Relaxed surfaces of Zr2Ti2N3 (C2/m)

Miller indices refer to the conventional cell with roughly a = 10.8 Å, b = 3.2 Å, c = 5.4 Å, beta = 106.1°. A slab's termination, or an adsorbate's site, needn't be the most stable one. Unless it was free, the lattice is the bulk crystal's, which may come from another functional.

A (31-1) slab (12 N, 8 Ti and 8 Zr atoms), relaxed in r2SCAN:
28
Lattice="6.1773 0 0 2.4735 6.1136 0 0 0 22.2091" pbc="T T F"
N 0.03 0.004 7.626
Ti 1.196 1.691 7.633
N 2.743 3.023 7.645
N 5.909 3.089 7.61
Zr 4.434 1.449 7.761
Zr 4.251 4.64 7.751
Ti 7.442 4.47 7.926
Ti 5.813 3.106 9.786
N 4.556 1.464 9.939
N 4.27 4.538 9.928
Zr 0.226 0.096 9.987
Zr 2.73 2.86 10.004
N 7.343 4.525 9.96
Ti 5.793 5.952 10.157
Ti 4.194 4.566 12.052
Zr 4.784 1.544 12.205
Zr 7.287 4.308 12.222
N 2.644 5.993 12.249
N 2.957 2.94 12.27
N 5.717 5.98 12.281
Ti 1.701 1.299 12.423
Ti 2.545 6.048 14.283
Zr 3.079 2.955 14.448
Zr 5.736 5.878 14.458
N 1.605 1.315 14.599
N 4.77 1.381 14.564
Ti 6.317 2.713 14.576
N 7.483 4.4 14.584

A (31-1) slab with CO added as an adsorbate (1 C, 12 N, 1 O, 8 Ti and 8 Zr atoms), relaxed in r2SCAN with the first 14 atoms held:
30
Lattice="6.1773 0 0 2.4735 6.1136 0 0 0 22.2091" pbc="T T F"
N 0.03 0.004 6.376
Ti 1.196 1.691 6.383
N 2.743 3.023 6.395
N 5.909 3.089 6.36
Zr 4.434 1.449 6.511
Zr 4.251 4.64 6.501
Ti 7.442 4.47 6.676
Ti 5.813 3.106 8.536
Zr 0.226 0.096 8.737
N 4.556 1.464 8.689
N 4.27 4.538 8.678
N 7.343 4.525 8.71
Zr 2.73 2.86 8.754
Ti 5.793 5.952 8.907
Ti 4.175 4.586 10.811
Zr 4.769 1.529 10.988
Zr 7.293 4.335 10.978
N 2.652 6.014 11.014
N 2.943 2.937 11.056
N 5.714 5.983 11.052
Ti 1.725 1.299 11.174
Ti 2.606 6.036 13.072
N 4.797 1.276 13.22
N 7.503 4.406 13.192
N 1.645 1.389 13.29
Zr 3.141 3.054 13.274
Zr 5.658 5.783 13.281
Ti 6.167 2.836 13.53
C 4.868 3.987 14.412
O 3.85 4.897 14.479

A (31-1) slab with CO added as an adsorbate (1 C, 12 N, 1 O, 8 Ti and 8 Zr atoms), relaxed in r2SCAN with the first 14 atoms held:
30
Lattice="6.1773 0 0 2.4735 6.1136 0 0 0 22.2091" pbc="T T F"
N 0.03 0.004 6.376
Ti 1.196 1.691 6.383
N 2.743 3.023 6.395
N 5.909 3.089 6.36
Zr 4.434 1.449 6.511
Zr 4.251 4.64 6.501
Ti 7.442 4.47 6.676
Ti 5.813 3.106 8.536
Zr 0.226 0.096 8.737
N 4.556 1.464 8.689
N 4.27 4.538 8.678
N 7.343 4.525 8.71
Zr 2.73 2.86 8.754
Ti 5.793 5.952 8.907
Ti 4.181 4.573 10.777
Zr 4.786 1.524 10.985
N 2.95 2.937 11.046
Zr 7.288 4.333 10.972
N 2.67 5.976 11.053
N 5.713 5.982 11.055
Ti 1.701 1.302 11.164
Zr 3.143 2.998 13.249
N 7.394 4.376 13.177
Ti 2.639 5.971 13.16
N 4.737 1.325 13.307
N 1.605 1.462 13.258
Zr 5.696 5.818 13.257
Ti 6.273 2.741 13.367
C 3.872 4.879 14.203
O 4.878 4.007 14.491
